Relaxed structures: Fm-3m NaCl(100) on Fd-3m ZnAl2O4(100)

2 cells of NaCl(100) on 1 of ZnAl2O4(100), with [010] along [011]; the film is strained by +2.7% and +2.7% in the plane and −0.9% along its normal. The learned potential PET-MAD placed the film on the substrate, for up to three pairs of terminations. DFT then relaxed up to 6 Å on each side of the interface, with the rest of the substrate held and the rest of the film rigid, and the same atoms of each slab alone.

The interface (18 Al, 14 Cl, 14 Na, 36 O and 9 Zn atoms), relaxed in r2SCAN+rVV10:
91
Lattice="5.7 0 0 0 5.7 0 0 0 50.4" pbc="T T F"
O 1.222 3.282 6.595
O 4.199 5.044 7.087
Al 5.586 4.091 7.176
Zn 2.373 2.898 7.983
Al 4.188 5.674 8.809
O 5.65 1.139 8.89
O 2.756 1.27 9.016
O 0.074 4.367 8.951
Al 1.321 0.015 9.236
O 2.735 4.435 9.177
Zn 5.686 2.701 10.018
O 4.08 0.008 10.879
O 1.575 0.033 11.024
Al 2.866 1.433 11.041
Al 2.852 4.278 11.042
O 1.579 2.838 11.15
O 4.114 2.848 11.141
Zn 5.621 0 12.056
O 2.85 1.587 12.94
O 2.85 4.113 12.94
Al 1.425 2.85 13.055
Al 4.275 2.85 13.055
O 0 1.587 13.169
O 0 4.113 13.169
Zn 2.85 0 14.063
O 1.263 2.85 14.956
O 4.437 2.85 14.956
Al 0 1.425 15.07
Al 0 4.275 15.07
O 1.263 0 15.185
O 4.437 0 15.185
Zn 2.85 2.85 16.078
O 0 1.263 16.971
O 0 4.437 16.971
Al 1.425 0 17.085
Al 4.275 0 17.085
O 2.85 1.263 17.2
O 2.85 4.437 17.2
Zn 0 2.85 18.093
O 1.587 0 18.986
O 4.113 0 18.986
Al 2.85 1.425 19.101
Al 2.85 4.275 19.101
O 1.587 2.85 19.215
O 4.113 2.85 19.215
Zn 5.698 5.623 20.101
O 2.857 1.574 21.011
O 2.851 4.116 21.018
O 5.688 1.578 21.125
Al 1.429 2.852 21.114
Al 4.272 2.864 21.112
O 0.005 4.079 21.273
Zn 2.925 5.679 22.181
Al 5.677 1.317 22.912
O 1.268 2.74 22.991
O 4.439 2.761 23.088
O 4.539 5.662 23.201
O 1.28 0.057 23.298
Al 5.696 4.209 23.315
Zn 2.832 2.325 24.089
O 0.473 4.184 25.071
Al 1.477 5.573 25.15
O 2.668 1.052 25.395
Cl 0.24 0.831 27.169
Na 0.061 3.623 27.156
Cl 2.969 3.961 27.2
Na 3.231 1.119 27.449
Na 0.232 0.896 30.017
Cl 0.164 3.751 29.978
Na 3.009 3.841 29.986
Cl 3.066 0.979 30.081
Cl 0.191 0.94 32.781
Na 3.041 0.94 32.781
Na 0.191 3.79 32.781
Cl 3.041 3.79 32.781
Na 0.191 0.94 35.532
Cl 3.041 0.94 35.532
Cl 0.191 3.79 35.532
Na 3.041 3.79 35.532
Cl 0.191 0.94 38.284
Na 3.041 0.94 38.284
Na 0.191 3.79 38.284
Cl 3.041 3.79 38.284
Cl 3.042 0.94 41.026
Cl 0.192 3.79 41.026
Na 0.205 0.948 41.056
Na 3.055 3.798 41.056
Na 3.046 0.942 43.739
Na 0.196 3.792 43.739
Cl 0.195 0.94 43.839
Cl 3.045 3.79 43.839

The strained slab of Fm-3m NaCl(100) alone (14 Cl and 14 Na atoms), relaxed in r2SCAN+rVV10:
28
Lattice="5.7 0 0 0 5.7 0 0 0 30.24" pbc="T T F"
Cl 0.192 0.935 6.814
Cl 3.04 3.788 6.815
Na 3.048 0.943 6.905
Na 0.192 3.787 6.924
Na 0.188 0.935 9.588
Cl 3.037 0.936 9.624
Cl 0.186 3.784 9.627
Na 3.036 3.786 9.591
Cl 0.182 0.937 12.368
Na 3.032 0.937 12.368
Na 0.182 3.787 12.368
Cl 3.032 3.787 12.368
Na 0.182 0.937 15.119
Cl 3.032 0.937 15.119
Cl 0.182 3.787 15.119
Na 3.032 3.787 15.119
Cl 0.182 0.937 17.871
Na 3.032 0.937 17.871
Na 0.182 3.787 17.871
Cl 3.032 3.787 17.871
Na 0.196 0.944 20.643
Cl 3.034 0.936 20.613
Cl 0.183 3.786 20.613
Na 3.046 3.794 20.643
Na 3.038 0.939 23.325
Na 0.188 3.789 23.325
Cl 0.186 0.936 23.426
Cl 3.036 3.786 23.426

The interface (18 Al, 14 Cl, 14 Na, 36 O and 9 Zn atoms), relaxed in r2SCAN+rVV10:
91
Lattice="5.7 0 0 0 5.7 0 0 0 50.4" pbc="T T F"
O 1.256 3.025 6.616
O 4.095 4.468 7.125
Al 5.627 3.745 7.292
Zn 2.728 3.066 7.757
O 5.605 1.133 8.794
O 2.794 1.261 8.937
O 0.087 4.39 8.95
Al 4.187 5.597 8.853
Al 1.339 0.062 9.164
O 2.712 4.457 9.181
Zn 5.699 2.673 10.001
O 4.083 0.008 10.857
O 1.557 0.072 10.968
Al 2.865 1.448 10.982
Al 2.824 4.289 11.019
O 1.567 2.847 11.127
O 4.112 2.855 11.109
Zn 5.629 0.003 12.028
O 2.85 1.587 12.909
O 2.85 4.113 12.909
Al 1.425 2.85 13.024
Al 4.275 2.85 13.024
O 0 1.587 13.138
O 0 4.113 13.138
Zn 2.85 0 14.031
O 1.263 2.85 14.924
O 4.437 2.85 14.924
Al 0 1.425 15.039
Al 0 4.275 15.039
O 1.263 0 15.153
O 4.437 0 15.153
Zn 2.85 2.85 16.047
O 0 1.263 16.94
O 0 4.437 16.94
Al 1.425 0 17.054
Al 4.275 0 17.054
O 2.85 1.263 17.169
O 2.85 4.437 17.169
Zn 0 2.85 18.062
O 1.587 0 18.955
O 4.113 0 18.955
Al 2.85 1.425 19.07
Al 2.85 4.275 19.07
O 1.587 2.85 19.184
O 4.113 2.85 19.184
Zn 5.698 0.079 20.07
O 2.851 1.585 20.987
O 2.857 4.127 20.979
Al 1.429 2.85 21.082
Al 4.272 2.837 21.081
O 5.687 4.123 21.094
O 0.006 1.622 21.242
Zn 2.926 0.021 22.151
Al 5.676 4.385 22.879
O 1.269 2.963 22.959
O 4.439 2.942 23.059
O 4.54 0.042 23.171
Al 5.698 1.494 23.285
O 1.279 5.643 23.267
Zn 2.831 3.374 24.062
O 0.485 1.524 25.039
Al 1.476 0.126 25.117
O 2.679 4.657 25.362
Na 0.093 2.102 27.126
Cl 0.262 4.892 27.139
Cl 3 1.771 27.179
Na 3.254 4.615 27.416
Na 3.045 1.899 29.959
Cl 0.199 1.986 29.951
Na 0.265 4.842 29.991
Cl 3.1 4.76 30.051
Na 0.227 1.949 32.754
Cl 3.077 1.949 32.754
Cl 0.227 4.799 32.754
Na 3.077 4.799 32.754
Cl 0.227 1.949 35.505
Na 3.077 1.949 35.505
Na 0.227 4.799 35.505
Cl 3.077 4.799 35.505
Na 0.227 1.949 38.256
Cl 3.077 1.949 38.256
Cl 0.227 4.799 38.256
Na 3.077 4.799 38.256
Cl 0.228 1.949 40.998
Na 3.091 1.956 41.029
Na 0.24 4.806 41.029
Cl 3.078 4.799 40.998
Na 0.232 1.951 43.711
Na 3.082 4.801 43.711
Cl 3.081 1.949 43.812
Cl 0.231 4.799 43.812
